Relaxed structures from a DFT study of these cases:
- a Si dangling bond (backed by two Si and one O) near the interface of HfO2/SiO2 on Si(001)
- a Si dangling bond (backed by two Si and one O) with added NH2 near the interface of HfO2/SiO2 on Si(001)

They can include metastable forms and reference structures, such as a clean host or a free molecule. Learned potentials proposed many of the starting structures, and made any amorphous part.

A periodic cell (H5Hf33NO130Si122, charge +2), relaxed in r2SCAN:
291
Lattice="10.8885 0 0 0 10.8885 0 1.0762 -0.3654 37.9438" pbc="T T T"
O 2.858 2.734 0.168
Si 4.04 3.855 0.24
O 8.328 8.112 0.222
Si 9.471 9.265 0.215
Si 2.016 7.037 0.319
Si 1.592 1.731 0.376
Si 4.119 9.386 0.37
Si 7.523 1.795 0.512
Si 7.21 6.961 0.453
Si 9.2 3.58 0.557
Si 0.257 8.14 1.522
Si 2.84 0.048 1.587
Si 5.688 2.776 1.631
Si 8.492 0.02 1.69
Si 3.036 5.459 1.702
Si 5.643 8.192 1.717
Si 0.103 2.761 1.835
Si 8.324 5.373 1.774
Si 4.282 1.373 2.939
Si 1.572 4.149 3.033
Si 9.797 6.787 2.96
Si 1.541 9.527 2.965
Si 7.046 9.566 3.009
Si 6.938 4.098 3.13
Si 4.35 6.802 3.094
Si 9.788 1.291 3.167
Si 5.641 0.022 4.363
Si 2.939 2.729 4.361
Si 8.357 2.702 4.432
Si 0.222 5.478 4.421
Si 2.92 8.186 4.373
Si 8.414 8.158 4.351
Si 5.65 5.46 4.514
Si 0.264 10.828 4.474
Si 4.297 9.538 5.736
Si 1.613 1.363 5.763
Si 6.99 1.352 5.76
Si 4.261 4.073 5.778
Si 9.746 4.084 5.754
Si 1.578 6.832 5.755
Si 7.064 6.827 5.777
Si 9.745 9.488 5.771
Si 2.96 0.008 7.149
Si 8.369 -0.016 7.107
Si 0.224 2.718 7.127
Si 5.644 2.719 7.129
Si 2.918 5.46 7.128
Si 5.67 8.182 7.129
Si 8.401 5.441 7.152
Si 0.213 8.145 7.15
Si 9.723 1.349 8.46
Si 4.322 1.367 8.507
Si 1.572 4.102 8.482
Si 7.01 4.071 8.477
Si 4.303 6.8 8.476
Si 9.75 6.798 8.521
Si 1.581 9.512 8.475
Si 7.033 9.534 8.493
Si 11.063 -0.043 9.82
Si 2.966 2.77 9.841
Si 5.697 0.013 9.873
Si 8.351 2.693 9.853
Si 5.662 5.434 9.856
Si 11.104 5.432 9.884
Si 2.955 8.169 9.858
Si 8.374 8.164 9.882
Si 1.576 1.345 11.053
Si 9.687 4.073 11.185
Si 1.589 6.81 11.212
Si 6.995 6.802 11.217
Si 4.36 9.518 11.196
Si 7.03 1.345 11.286
Si 4.338 4.093 11.264
Si 9.715 9.523 11.263
Si 2.968 0.068 12.429
Si 11.062 2.614 12.417
Si 8.341 5.444 12.595
Si 2.977 5.499 12.599
Si 5.686 8.163 12.645
Si 11.105 8.151 12.596
Si 8.333 -0.055 12.706
Si 5.691 2.72 12.678
Si 1.539 4.002 13.649
Si 1.667 9.578 13.756
Si 4.288 1.302 13.945
Si 9.79 1.31 13.924
Si 9.729 6.794 13.945
Si 4.242 6.913 14.047
Si 7.028 4.108 14.051
Si 7.004 9.468 14.159
Si 11.017 5.187 15.044
Si 2.614 2.516 15.078
Si 0.555 0.164 15.187
Si 8.776 2.973 15.224
Si 5.834 5.753 15.338
Si 3.277 8.768 15.255
Si 5.106 10.396 15.262
Si 8.238 7.828 15.488
O 1.564 1.377 15.591
O 9.92 4.082 15.651
O 7.046 6.755 15.766
N 1.291 6 15.987
H 2.157 5.519 16.188
O 2.999 3.355 16.408
O 8.221 2.182 16.529
O 11.198 10.239 16.58
H 5.402 -0.058 16.656
O 5.062 5.412 16.724
H 1.062 6.62 16.748
O 2.52 8.702 16.727
O 8.903 8.092 16.958
Si 1.28 9.367 17.577
O 6.48 3.569 17.806
Si 7.85 2.724 18.023
Si 2.573 3.348 17.988
O 10.028 5.901 17.958
O 1.057 3.943 18.128
Si 5.306 4.636 18.129
Si 9.77 7.486 18.213
O 11.235 8.192 18.18
O 2.682 1.844 18.528
O 9.212 3.479 18.509
O 3.825 4.174 18.634
Si 10.49 4.496 18.675
O 1.918 10.245 18.756
O 7.389 1.531 18.975
O 5.947 5.557 19.283
Si 2.064 0.765 19.56
O 8.998 7.739 19.625
O 0.578 1.325 19.904
O 6.663 10.081 19.972
O 10.704 4.797 20.227
Si 7.523 0.556 20.255
O 9.132 0.299 20.377
Si 6.382 5.202 20.814
O 2.948 0.598 20.884
Si 10.376 1.063 21.05
O 7.825 4.541 21.068
Si 9.192 8.01 21.228
Hf 5.987 8.826 21.324
O 5.275 4.171 21.431
O 6.383 6.684 21.49
O 10.373 8.972 21.542
O 7.092 1.207 21.655
O 3.245 5.771 21.651
Hf 9.702 4.484 21.849
O 10.015 2.444 21.889
O 4.134 8.246 21.853
O 7.857 8.598 22.049
O 9.313 6.603 22.077
O 1.538 7.71 22.135
O 2.847 3.154 22.165
Si 3.88 4.381 22.192
O 11.006 0.294 22.329
Si 3.004 7.201 22.355
O 5.369 10.306 22.576
Hf 3.151 1.052 22.809
O 11.287 4.835 23.14
Hf 0.681 9.247 23.109
Hf 7.573 6.665 23.333
O 2.567 9.969 23.279
Hf 6.572 0.864 23.546
O 4.904 1.986 23.588
O 1.574 1.826 23.723
O 3.829 4.622 23.845
O 6.462 5.033 23.805
O 8.852 4.882 23.937
Hf 10.421 1.551 23.958
O 8.397 2.003 24.001
O 3.338 7.228 24.031
O 5.869 7.642 24.018
Hf 4.421 9.213 24.123
Hf 1.836 3.843 24.169
O 11.453 7.841 24.645
Hf 10.422 6.047 24.73
O 10.625 10.611 24.724
O 8.724 7.47 24.782
O 6.208 10.161 24.888
O 3.704 0.357 25.04
Hf 7.492 3.625 25.004
Hf 5.03 5.944 24.972
O 10.988 3.092 25.249
O 6.575 1.685 25.55
O 1.371 5.494 25.462
Hf 4.537 2.22 25.726
O 2.707 3.022 25.89
O 5.579 4.031 25.915
Hf 2.146 7.332 25.997
O 3.706 8.788 26.021
O 6.691 6.284 26.309
O 3.751 6.04 26.496
O 8.591 9.78 26.514
O 9.778 6.002 26.602
Hf 6.807 -0.24 26.755
O 1.442 0.788 26.838
Hf 8.286 7.599 26.777
Hf 10.509 10.431 26.776
O 7.985 3.767 26.897
O 1.267 9.13 26.855
Hf 3.006 10.488 26.892
O 9.911 1.465 27.017
Hf 0.924 2.727 27.143
O 4.678 0.894 27.344
O 6.49 8.815 27.548
Hf 6.496 4.925 27.878
O 9.962 7.951 28.012
O 1.928 6.91 28.058
O 7.256 1.135 28.188
O 10.377 3.92 28.197
O 2.229 3.797 28.309
Hf 8.863 2.502 28.362
O 4.893 3.663 28.429
Hf 3.362 5.481 28.473
O 8.009 6.178 28.539
Hf 9.941 5.862 28.735
O 5.21 6.389 28.837
O 2.757 9.724 28.848
O 10.607 10.342 28.862
Hf 0.823 8.52 28.958
Hf 5.586 1.883 29.186
O 0.913 1.873 29.34
O 7.283 3.475 29.392
Hf 5.759 8.327 29.375
O 5.393 10.477 29.642
O 3.719 1.507 29.894
O 11.054 6.946 30.108
Hf 2.348 2.972 30.183
O 9.261 1.885 30.264
O 2.897 5.12 30.368
O 7.373 8.205 30.36
Hf 3.59 10.361 30.499
Hf 10.886 0.497 30.567
O 9.522 4.666 30.737
O 4.393 8.468 30.88
O 0.919 9.368 30.87
O 5.846 2.495 31.228
Hf 7.916 3.244 31.372
O 1.934 0.863 31.598
O 1.048 3.695 31.641
Si 10.569 4.508 31.945
Si 7.699 8.413 31.926
O 3.495 3.386 32.058
O 7.065 4.927 32.069
Hf 11.151 7.868 32.103
O 2.382 7.217 32.249
O 9.16 7.856 32.207
O 9.873 0.092 32.266
O 7.444 9.961 32.299
Hf 2.503 5.19 32.429
Si 4.821 2.599 32.492
O 7.805 1.72 32.639
O 11.223 5.819 32.614
O 6.491 7.595 32.749
O 3.206 9.841 32.692
Si 8.399 0.251 32.899
O 4.247 1.128 32.901
O 4.714 5.946 32.935
Hf 4.049 7.958 32.928
Si 2.738 0.477 32.977
O 9.762 3.592 33.061
Si 6.363 5.942 33.072
O 5.432 3.319 33.831
O 11.204 8.711 33.915
O 1.918 0.777 34.307
O 2.419 5.19 34.407
O 8.259 0.061 34.532
O 7.175 5.838 34.496
Si 9.977 3.439 34.706
O 3.411 7.619 34.81
O 11.499 2.886 35.078
O 3.481 2.539 35.348
O 8.791 2.511 35.27
Si 5.106 2.794 35.342
O 9.632 4.909 35.283
O 9.255 7.465 35.251
Si 10.758 8.128 35.33
Si 1.947 1.96 35.415
Si 8.479 6.055 35.439
Si 2.436 6.452 35.403
Si 7.806 1.242 35.524
O 6.194 1.575 35.523
O 11.825 6.985 35.751
O 5.433 3.803 36.601
O 10.797 9.222 36.583
O 1.852 1.271 36.895
O 2.873 5.873 36.88
O 8.142 0.768 37.039
O 7.861 5.989 36.956
H 5.842 9.592 37.106
H 10.792 3.666 37.196
O 4.11 7.882 37.875

A periodic cell (H5Hf33NO130Si122), relaxed in r2SCAN:
291
Lattice="10.8885 0 0 0 10.8885 0 1.0762 -0.3654 37.9438" pbc="T T T"
O 2.862 2.72 0.119
O 8.325 8.103 0.174
Si 9.468 9.261 0.243
Si 4.041 3.847 0.266
Si 1.598 1.726 0.396
Si 2.01 7.039 0.354
Si 4.11 9.378 0.395
Si 7.518 1.79 0.546
Si 7.207 6.963 0.475
Si 9.189 3.57 0.583
Si 0.249 8.139 1.521
Si 2.833 0.042 1.591
Si 5.681 2.772 1.632
Si 8.491 0.011 1.693
Si 3.035 5.454 1.699
Si 5.64 8.187 1.722
Si 0.108 2.756 1.833
Si 8.315 5.376 1.775
Si 4.278 1.368 2.955
Si 1.569 4.148 3.049
Si 9.792 6.785 2.977
Si 1.537 9.521 2.979
Si 7.041 9.564 3.026
Si 6.935 4.094 3.139
Si 4.35 6.794 3.108
Si 9.791 1.285 3.173
Si 8.41 8.156 4.349
Si 5.636 0.016 4.363
Si 2.935 2.728 4.356
Si 8.357 2.695 4.422
Si 0.222 5.479 4.419
Si 2.92 8.178 4.367
Si 5.652 5.457 4.515
Si 0.263 10.826 4.474
Si 4.293 9.531 5.745
Si 1.614 1.361 5.771
Si 6.988 1.351 5.763
Si 4.257 4.07 5.784
Si 9.743 4.08 5.756
Si 1.576 6.832 5.763
Si 7.065 6.826 5.787
Si 9.741 9.487 5.778
Si 2.958 0.005 7.142
Si 8.367 -0.016 7.098
Si 0.222 2.717 7.117
Si 5.643 2.717 7.119
Si 8.402 5.438 7.144
Si 2.916 5.459 7.119
Si 0.211 8.143 7.143
Si 5.668 8.18 7.123
Si 9.723 1.348 8.461
Si 4.322 1.366 8.508
Si 1.569 4.102 8.481
Si 7.008 4.069 8.476
Si 4.3 6.797 8.479
Si 9.751 6.795 8.523
Si 1.577 9.51 8.478
Si 7.033 9.535 8.493
Si 11.062 -0.044 9.807
Si 8.351 2.694 9.837
Si 2.966 2.771 9.825
Si 5.661 5.433 9.841
Si 2.954 8.167 9.847
Si 5.697 0.012 9.861
Si 11.103 5.43 9.874
Si 8.375 8.165 9.868
Si 1.573 1.35 11.047
Si 9.686 4.069 11.184
Si 1.588 6.807 11.212
Si 6.997 6.8 11.211
Si 4.356 9.522 11.193
Si 7.033 1.347 11.28
Si 4.337 4.094 11.258
Si 9.716 9.523 11.259
Si 2.968 0.07 12.405
Si 11.061 2.615 12.395
Si 8.342 5.448 12.571
Si 2.978 5.496 12.585
Si 5.685 8.163 12.622
Si 11.106 8.155 12.582
Si 8.336 -0.051 12.691
Si 5.691 2.721 12.659
Si 1.536 3.998 13.645
Si 1.665 9.589 13.751
Si 4.286 1.305 13.931
Si 9.79 1.319 13.922
Si 9.727 6.797 13.939
Si 7.03 4.113 14.04
Si 4.249 6.909 14.04
Si 7.003 9.469 14.146
Si 11.009 5.187 15.018
Si 2.618 2.508 15.053
Si 0.557 0.175 15.161
Si 8.777 2.987 15.195
Si 3.28 8.767 15.225
Si 5.098 10.389 15.235
Si 5.842 5.756 15.309
Si 8.229 7.832 15.46
O 1.572 1.378 15.608
O 9.916 4.091 15.67
O 7.044 6.758 15.785
N 1.282 5.986 15.982
H 2.164 5.527 16.158
O 3.012 3.345 16.4
O 8.223 2.2 16.521
H 5.38 -0.068 16.635
O 11.195 10.257 16.576
O 5.079 5.4 16.713
H 1.075 6.639 16.719
O 2.52 8.703 16.716
O 8.896 8.097 16.952
Si 1.282 9.376 17.545
O 6.481 3.559 17.858
Si 7.863 2.725 18.007
Si 2.582 3.35 17.963
O 10.03 5.912 17.977
O 1.064 3.939 18.136
Si 5.306 4.639 18.113
Si 9.771 7.502 18.189
O 11.232 8.213 18.182
O 2.691 1.855 18.543
O 9.216 3.482 18.527
O 3.825 4.18 18.632
Si 10.497 4.499 18.657
O 1.919 10.244 18.749
O 7.429 1.519 18.967
O 5.935 5.565 19.285
Si 2.064 0.762 19.54
O 9.007 7.75 19.624
O 0.576 1.321 19.904
O 6.667 10.085 19.98
O 10.71 4.788 20.224
Si 7.531 0.561 20.251
O 9.132 0.285 20.42
Si 6.375 5.199 20.804
O 2.937 0.597 20.883
Si 10.386 1.06 21.054
O 7.82 4.547 21.084
Si 9.193 8.006 21.221
Hf 5.991 8.818 21.31
O 5.274 4.168 21.438
O 6.373 6.677 21.497
O 7.081 1.219 21.648
O 10.362 8.973 21.575
O 3.245 5.773 21.659
Hf 9.709 4.484 21.83
O 10.023 2.439 21.901
O 4.138 8.248 21.875
O 7.851 8.586 22.046
O 9.317 6.6 22.078
O 1.54 7.711 22.146
O 2.841 3.158 22.17
Si 3.879 4.381 22.192
O 11.031 0.298 22.334
Si 3.005 7.2 22.365
O 5.384 10.295 22.573
Hf 3.143 1.051 22.797
O 11.285 4.831 23.145
Hf 0.684 9.25 23.12
Hf 7.574 6.653 23.325
O 2.574 9.969 23.287
Hf 6.572 0.864 23.535
O 4.899 1.977 23.583
O 1.58 1.827 23.734
O 3.83 4.619 23.849
O 6.461 5.025 23.812
O 8.851 4.881 23.945
Hf 10.425 1.554 23.958
O 8.4 1.998 24.004
O 3.338 7.223 24.04
O 5.872 7.632 24.03
Hf 4.429 9.208 24.121
Hf 1.836 3.843 24.173
Hf 10.421 6.048 24.73
O 11.453 7.843 24.654
O 10.625 10.614 24.729
O 8.719 7.466 24.782
O 6.212 10.161 24.888
O 3.708 0.353 25.049
Hf 7.494 3.622 25.007
Hf 5.033 5.94 24.979
O 10.99 3.088 25.256
O 6.574 1.684 25.545
O 1.371 5.495 25.465
Hf 4.536 2.214 25.722
O 2.709 3.023 25.896
O 5.58 4.026 25.922
Hf 2.148 7.33 26.003
O 3.709 8.786 26.023
O 6.691 6.284 26.317
O 3.752 6.037 26.501
O 8.594 9.78 26.517
O 9.779 6.006 26.604
Hf 6.809 -0.235 26.753
O 1.446 0.786 26.84
Hf 8.289 7.598 26.779
Hf 10.512 10.43 26.784
O 7.988 3.768 26.899
O 1.272 9.13 26.861
Hf 3.011 10.485 26.898
O 9.915 1.463 27.025
Hf 0.93 2.725 27.153
O 4.684 0.896 27.346
O 6.486 8.825 27.55
Hf 6.5 4.925 27.885
O 9.964 7.955 28.014
O 1.938 6.915 28.064
O 7.259 1.141 28.187
O 10.38 3.923 28.196
O 2.232 3.801 28.312
Hf 8.867 2.504 28.371
O 4.897 3.672 28.441
Hf 3.369 5.481 28.485
O 8.013 6.182 28.542
Hf 9.945 5.863 28.745
O 5.215 6.395 28.84
O 2.763 9.731 28.858
O 10.611 10.343 28.866
Hf 0.825 8.521 28.97
Hf 5.59 1.887 29.199
O 0.916 1.876 29.338
O 7.29 3.479 29.396
Hf 5.756 8.335 29.382
O 5.401 10.493 29.653
O 3.719 1.515 29.888
O 11.061 6.943 30.104
Hf 2.348 2.978 30.193
O 9.271 1.889 30.264
O 2.9 5.119 30.372
O 7.371 8.208 30.36
Hf 3.597 10.37 30.513
Hf 10.891 0.498 30.577
O 9.528 4.674 30.732
O 4.394 8.478 30.88
O 0.912 9.369 30.877
O 5.842 2.508 31.229
Hf 7.92 3.251 31.387
O 1.934 0.865 31.595
O 1.046 3.695 31.644
Si 10.568 4.511 31.95
Si 7.701 8.409 31.929
O 3.494 3.386 32.062
O 7.062 4.934 32.065
Hf 11.156 7.874 32.13
O 2.386 7.217 32.248
O 9.163 7.848 32.191
O 9.871 0.097 32.265
O 7.452 9.957 32.299
Si 4.822 2.602 32.504
Hf 2.506 5.19 32.451
O 7.799 1.712 32.617
O 11.226 5.821 32.614
O 6.492 7.595 32.748
O 3.197 9.841 32.688
Si 8.398 0.251 32.91
O 4.249 1.118 32.87
O 4.714 5.949 32.934
Hf 4.045 7.957 32.95
Si 2.734 0.479 32.983
O 9.75 3.596 33.052
Si 6.365 5.942 33.083
O 5.433 3.315 33.837
O 11.186 8.723 33.92
O 1.913 0.78 34.303
O 2.428 5.2 34.411
O 8.253 0.067 34.532
O 7.175 5.837 34.496
Si 9.972 3.44 34.715
O 3.403 7.619 34.806
O 11.497 2.884 35.054
O 8.776 2.512 35.242
O 9.246 7.467 35.228
O 3.477 2.539 35.314
O 9.628 4.915 35.267
Si 1.945 1.958 35.43
Si 5.104 2.795 35.364
Si 2.431 6.454 35.431
Si 10.744 8.138 35.35
Si 7.802 1.241 35.546
O 6.188 1.566 35.509
Si 8.475 6.06 35.46
O 11.811 6.98 35.717
O 5.434 3.803 36.605
O 10.799 9.222 36.59
O 1.855 1.267 36.893
O 2.86 5.883 36.892
O 8.152 0.778 37.044
O 7.856 5.99 36.96
H 5.836 9.584 37.128
H 10.75 3.628 37.197
O 4.106 7.875 37.862

A periodic cell (H5Hf33NO130Si122, charge +1, net moment 1 μB), relaxed in r2SCAN:
291
Lattice="10.8885 0 0 0 10.8885 0 1.0762 -0.3654 37.9438" pbc="T T T"
O 2.859 2.727 0.144
O 8.326 8.108 0.198
Si 9.469 9.262 0.229
Si 4.04 3.85 0.254
Si 2.012 7.038 0.337
Si 1.595 1.728 0.387
Si 4.114 9.382 0.384
Si 7.52 1.792 0.53
Si 7.207 6.962 0.465
Si 9.194 3.575 0.571
Si 0.252 8.139 1.521
Si 2.835 0.045 1.589
Si 5.684 2.773 1.631
Si 8.491 0.016 1.691
Si 3.035 5.457 1.7
Si 5.641 8.189 1.72
Si 0.105 2.758 1.834
Si 8.318 5.375 1.774
Si 4.28 1.37 2.947
Si 1.57 4.149 3.041
Si 9.794 6.786 2.968
Si 1.538 9.524 2.971
Si 7.043 9.565 3.017
Si 6.935 4.095 3.135
Si 4.349 6.798 3.101
Si 9.789 1.288 3.17
Si 8.412 8.157 4.35
Si 5.638 0.019 4.363
Si 2.937 2.728 4.358
Si 8.357 2.699 4.427
Si 0.221 5.478 4.42
Si 2.919 8.182 4.37
Si 5.65 5.458 4.515
Si 0.263 10.827 4.474
Si 4.295 9.534 5.74
Si 1.613 1.361 5.766
Si 6.989 1.351 5.761
Si 4.259 4.071 5.781
Si 9.744 4.082 5.755
Si 1.576 6.831 5.758
Si 7.064 6.826 5.782
Si 9.742 9.487 5.774
Si 2.959 0.006 7.146
Si 8.367 -0.016 7.103
Si 0.223 2.717 7.122
Si 5.644 2.717 7.124
Si 8.401 5.439 7.148
Si 2.917 5.459 7.124
Si 0.212 8.144 7.147
Si 5.668 8.181 7.126
Si 9.723 1.348 8.46
Si 4.322 1.366 8.508
Si 1.57 4.102 8.481
Si 7.009 4.07 8.476
Si 4.301 6.798 8.478
Si 9.75 6.796 8.522
Si 1.579 9.51 8.476
Si 7.033 9.534 8.493
Si 11.062 -0.044 9.814
Si 8.351 2.693 9.845
Si 2.966 2.77 9.834
Si 5.661 5.433 9.849
Si 5.697 0.012 9.867
Si 11.103 5.431 9.88
Si 2.954 8.167 9.853
Si 8.374 8.165 9.875
Si 1.575 1.347 11.05
Si 9.686 4.071 11.185
Si 1.588 6.808 11.212
Si 6.996 6.801 11.214
Si 4.358 9.52 11.195
Si 7.031 1.346 11.283
Si 4.337 4.093 11.261
Si 9.715 9.523 11.261
Si 2.968 0.069 12.417
Si 11.061 2.614 12.405
Si 8.341 5.446 12.583
Si 2.978 5.497 12.592
Si 5.685 8.163 12.634
Si 11.105 8.153 12.589
Si 8.334 -0.053 12.698
Si 5.691 2.72 12.669
Si 1.538 3.999 13.646
Si 1.666 9.583 13.753
Si 4.287 1.303 13.938
Si 9.79 1.314 13.923
Si 9.728 6.795 13.942
Si 7.029 4.11 14.046
Si 4.245 6.91 14.044
Si 7.004 9.467 14.152
Si 11.014 5.186 15.03
Si 2.616 2.511 15.065
Si 0.556 0.169 15.173
Si 8.777 2.979 15.209
Si 3.279 8.767 15.24
Si 5.102 10.392 15.248
Si 5.838 5.754 15.323
Si 8.234 7.829 15.474
O 1.568 1.377 15.599
O 9.919 4.086 15.659
O 7.045 6.756 15.775
N 1.287 5.994 15.982
H 2.16 5.522 16.173
O 3.006 3.349 16.403
O 8.224 2.19 16.525
H 5.391 -0.063 16.645
O 11.196 10.248 16.577
O 5.07 5.406 16.718
H 1.069 6.63 16.731
O 2.521 8.703 16.721
O 8.9 8.094 16.955
Si 1.281 9.372 17.56
O 6.483 3.565 17.83
Si 7.858 2.724 18.015
Si 2.578 3.348 17.975
O 10.03 5.906 17.967
O 1.062 3.942 18.131
Si 5.308 4.637 18.121
Si 9.771 7.493 18.201
O 11.234 8.202 18.18
O 2.687 1.849 18.535
O 9.216 3.479 18.518
O 3.827 4.175 18.632
Si 10.495 4.497 18.666
O 1.917 10.245 18.752
O 7.409 1.526 18.971
O 5.941 5.561 19.284
Si 2.064 0.764 19.55
O 9.004 7.745 19.624
O 0.577 1.324 19.904
O 6.665 10.083 19.976
O 10.708 4.792 20.226
Si 7.527 0.559 20.253
O 9.132 0.293 20.398
Si 6.379 5.2 20.809
O 2.942 0.598 20.883
Si 10.381 1.062 21.052
O 7.823 4.544 21.075
Si 9.193 8.008 21.224
Hf 5.989 8.822 21.317
O 5.275 4.17 21.435
O 6.378 6.681 21.493
O 10.367 8.973 21.559
O 7.086 1.213 21.651
O 3.245 5.772 21.655
Hf 9.706 4.484 21.839
O 10.019 2.442 21.895
O 4.136 8.247 21.864
O 7.854 8.592 22.047
O 9.315 6.601 22.078
O 1.539 7.711 22.141
O 2.844 3.156 22.167
Si 3.879 4.381 22.192
O 11.019 0.296 22.331
Si 3.004 7.201 22.36
O 5.377 10.3 22.574
Hf 3.147 1.052 22.803
O 11.286 4.833 23.142
Hf 0.683 9.248 23.115
Hf 7.574 6.659 23.329
O 2.571 9.97 23.283
Hf 6.572 0.864 23.54
O 4.901 1.981 23.585
O 1.577 1.827 23.729
O 3.829 4.62 23.847
O 6.462 5.029 23.809
O 8.852 4.881 23.941
Hf 10.423 1.553 23.958
O 8.399 2.001 24.003
O 3.338 7.226 24.035
O 5.871 7.637 24.024
Hf 4.425 9.211 24.122
Hf 1.836 3.843 24.171
O 11.453 7.842 24.649
Hf 10.422 6.048 24.73
O 10.625 10.613 24.726
O 8.722 7.468 24.782
O 6.21 10.161 24.888
O 3.706 0.355 25.044
Hf 7.493 3.624 25.005
Hf 5.032 5.942 24.975
O 10.989 3.09 25.253
O 6.575 1.685 25.547
O 1.371 5.495 25.463
Hf 4.536 2.217 25.724
O 2.708 3.023 25.893
O 5.579 4.029 25.919
Hf 2.147 7.331 26
O 3.707 8.788 26.022
O 6.691 6.285 26.313
O 3.751 6.039 26.499
O 8.593 9.78 26.516
O 9.779 6.004 26.603
Hf 6.808 -0.237 26.754
O 1.444 0.787 26.839
Hf 8.288 7.599 26.778
Hf 10.511 10.431 26.78
O 7.986 3.768 26.898
O 1.27 9.13 26.858
Hf 3.009 10.487 26.895
O 9.913 1.464 27.021
Hf 0.927 2.726 27.148
O 4.681 0.896 27.345
O 6.488 8.82 27.549
Hf 6.498 4.925 27.881
O 9.963 7.953 28.014
O 1.933 6.913 28.061
O 7.257 1.139 28.187
O 10.378 3.922 28.197
O 2.23 3.799 28.311
Hf 8.865 2.503 28.366
O 4.895 3.668 28.435
Hf 3.366 5.481 28.48
O 8.011 6.18 28.541
Hf 9.943 5.863 28.741
O 5.212 6.393 28.839
O 2.76 9.728 28.854
O 10.61 10.343 28.864
Hf 0.824 8.521 28.964
Hf 5.588 1.885 29.193
O 0.915 1.875 29.339
O 7.286 3.477 29.394
Hf 5.758 8.332 29.378
O 5.397 10.485 29.647
O 3.719 1.511 29.891
O 11.058 6.945 30.106
Hf 2.348 2.975 30.188
O 9.266 1.888 30.264
O 2.898 5.12 30.37
O 7.372 8.207 30.36
Hf 3.594 10.366 30.506
Hf 10.889 0.498 30.572
O 9.525 4.67 30.735
O 4.394 8.473 30.88
O 0.915 9.369 30.874
O 5.844 2.502 31.229
Hf 7.918 3.248 31.38
O 1.933 0.865 31.597
O 1.047 3.696 31.643
Si 10.568 4.51 31.948
Si 7.7 8.411 31.928
O 3.494 3.386 32.06
O 7.064 4.931 32.067
Hf 11.153 7.872 32.117
O 2.384 7.218 32.248
O 9.162 7.853 32.199
O 9.872 0.095 32.266
O 7.448 9.96 32.299
Hf 2.505 5.19 32.44
Si 4.821 2.601 32.498
O 7.802 1.716 32.628
O 11.225 5.82 32.614
O 6.492 7.596 32.749
O 3.201 9.842 32.689
Si 8.398 0.251 32.905
O 4.248 1.123 32.885
O 4.714 5.948 32.934
Hf 4.047 7.958 32.939
Si 2.735 0.478 32.98
O 9.756 3.594 33.057
Si 6.364 5.943 33.078
O 5.432 3.316 33.835
O 11.195 8.717 33.918
O 1.915 0.778 34.306
O 2.424 5.196 34.409
O 8.256 0.064 34.532
O 7.175 5.838 34.496
Si 9.974 3.439 34.711
O 3.407 7.62 34.808
O 11.498 2.885 35.067
O 9.251 7.466 35.239
O 3.479 2.539 35.332
O 8.784 2.512 35.257
O 9.63 4.912 35.276
Si 10.751 8.133 35.341
Si 1.946 1.958 35.423
Si 5.105 2.794 35.354
Si 8.477 6.058 35.45
Si 2.434 6.453 35.417
Si 7.804 1.241 35.536
O 6.191 1.57 35.517
O 11.818 6.982 35.735
O 5.433 3.802 36.604
O 10.798 9.222 36.587
O 1.854 1.268 36.895
O 2.867 5.879 36.886
O 8.147 0.773 37.042
O 7.858 5.99 36.958
H 5.839 9.589 37.12
H 10.77 3.647 37.198
O 4.107 7.879 37.869
